Relaxed structures: I41/amd Sn(100) on Fm-3m ErSb(100)

6 cells of Sn(100) on 6 of ErSb(100), with [001] along [01-3]; the film is strained by +3.3% and −2.5% in the plane and +0.2% along its normal. The learned potential PET-MAD placed the film on the substrate, for up to three pairs of terminations. DFT then relaxed up to 6 Å on each side of the interface, with the rest of the substrate held and the rest of the film rigid, and the same atoms of each slab alone.

The interface (Er24Sb24Sn48), relaxed in r2SCAN+rVV10:
96
Lattice="4.3272 8.6544 0 -8.6544 8.6544 0 0 0 34.56" pbc="T T F"
Sb -0.003 0.008 6.704
Sb -4.331 4.335 6.704
Sb -0.003 4.336 6.704
Sb -4.331 8.663 6.704
Sb -0.003 8.663 6.704
Sb -4.331 12.99 6.704
Er -2.168 2.173 6.97
Er -6.495 6.5 6.97
Er -2.168 6.5 6.97
Er 2.159 6.5 6.97
Er -6.495 10.827 6.97
Er -2.168 10.827 6.97
Er -0.001 0.006 9.882
Er -4.328 4.333 9.882
Er -0.001 4.333 9.882
Er -4.328 8.661 9.882
Er -0.001 8.661 9.882
Er -4.328 12.988 9.882
Sb -2.166 2.171 9.966
Sb -6.493 6.498 9.966
Sb -2.166 6.498 9.966
Sb 2.162 6.498 9.966
Sb -6.493 10.825 9.966
Sb -2.166 10.825 9.966
Sb -4.312 4.335 12.969
Sb -0.017 4.335 12.961
Er -6.489 6.497 12.99
Er -2.168 6.518 13.002
Er 2.158 6.502 12.997
Sb -4.33 8.672 12.967
Sb -0.002 8.663 12.983
Sb 4.326 8.651 12.97
Er -6.497 10.825 12.989
Er -2.164 10.826 12.996
Er 2.164 10.806 13.002
Sb -4.332 12.99 13.012
Er -0.004 0.028 16.031
Er 0.047 4.347 15.982
Sb -6.498 6.52 16.04
Er -4.323 8.642 16.024
Sb -6.483 10.809 16.042
Sb -2.164 10.8 16.047
Er -0.054 12.979 16.002
Sb -2.154 2.197 16.087
Sb -2.172 6.476 16.09
Sb 2.163 6.519 16.056
Er 0.001 8.665 16.065
Er -4.318 12.99 16.118
Sn -5.492 6.92 19.034
Sn 0.887 6.864 19.03
Sn -2.1 7.579 18.962
Sn 2.235 9.71 18.956
Sn -4.314 9.985 19.034
Sn -7.366 10.378 19.026
Sn -4.188 15.951 19.017
Sn -0.629 4.123 19.141
Sn -3.579 4.516 19.135
Sn -0.761 10.407 19.051
Sn -2.713 12.731 19.075
Sn -5.802 13.204 19.097
Sn -1.771 1.799 21.946
Sn -0.266 4.726 21.93
Sn -3.968 10.368 21.923
Sn 0.393 12.581 21.933
Sn -2.536 13.276 21.945
Sn -4.553 15.58 21.913
Sn -2.433 6.85 21.954
Sn -5.393 7.513 21.971
Sn 1.165 7.618 21.956
Sn -1.03 9.675 21.952
Sn -7.467 9.78 21.976
Sn -5.995 12.661 21.954
Sn -0.62 3.959 24.857
Sn -3.559 4.672 24.862
Sn -5.669 6.843 24.857
Sn 0.822 6.843 24.857
Sn -2.117 7.557 24.862
Sn -4.226 9.728 24.857
Sn 2.265 9.728 24.857
Sn -7.165 10.441 24.862
Sn -0.674 10.441 24.862
Sn -2.784 12.613 24.857
Sn -5.723 13.326 24.862
Sn -4.28 16.211 24.862
Sn -3.852 3.993 27.756
Sn -0.356 4.632 27.754
Sn -2.41 6.878 27.756
Sn -5.404 7.516 27.754
Sn 1.086 7.516 27.754
Sn -7.458 9.763 27.756
Sn -0.968 9.763 27.756
Sn -3.962 10.401 27.754
Sn 2.529 10.401 27.754
Sn -6.016 12.648 27.756
Sn -2.52 13.286 27.754
Sn -4.574 15.532 27.756

The strained slab of I41/amd Sn(100) alone (Sn48), relaxed in r2SCAN+rVV10:
48
Lattice="4.3272 8.6544 0 -8.6544 8.6544 0 0 0 22.4" pbc="T T F"
Sn -0.533 4.105 6.726
Sn 0.91 6.99 6.726
Sn 2.352 9.875 6.726
Sn -3.28 5.093 7.083
Sn -5.914 6.374 7.122
Sn -1.837 7.978 7.083
Sn -4.472 9.259 7.122
Sn -0.395 10.863 7.083
Sn -3.029 12.144 7.122
Sn -6.92 10.845 7.166
Sn -5.477 13.729 7.166
Sn -4.035 16.614 7.165
Sn -3.867 3.919 9.745
Sn -0.409 4.524 9.656
Sn -2.424 6.804 9.746
Sn 1.033 7.409 9.657
Sn -0.982 9.689 9.745
Sn 2.476 10.293 9.657
Sn -5.291 7.697 9.76
Sn -7.589 9.616 9.801
Sn -3.849 10.582 9.76
Sn -6.147 12.501 9.801
Sn -2.407 13.467 9.76
Sn -4.705 15.385 9.801
Sn -0.607 3.964 12.667
Sn -3.545 4.678 12.672
Sn -5.655 6.849 12.667
Sn 0.836 6.849 12.667
Sn -2.103 7.563 12.672
Sn -4.213 9.734 12.667
Sn 2.278 9.734 12.667
Sn -7.151 10.447 12.672
Sn -0.66 10.447 12.672
Sn -2.77 12.619 12.667
Sn -5.709 13.332 12.672
Sn -4.266 16.217 12.672
Sn -3.839 3.999 15.566
Sn -0.342 4.637 15.563
Sn -2.396 6.884 15.566
Sn -5.391 7.522 15.563
Sn 1.1 7.522 15.563
Sn -7.445 9.769 15.566
Sn -0.954 9.769 15.566
Sn -3.948 10.407 15.563
Sn 2.542 10.407 15.563
Sn -6.002 12.653 15.566
Sn -2.506 13.292 15.563
Sn -4.56 15.538 15.566
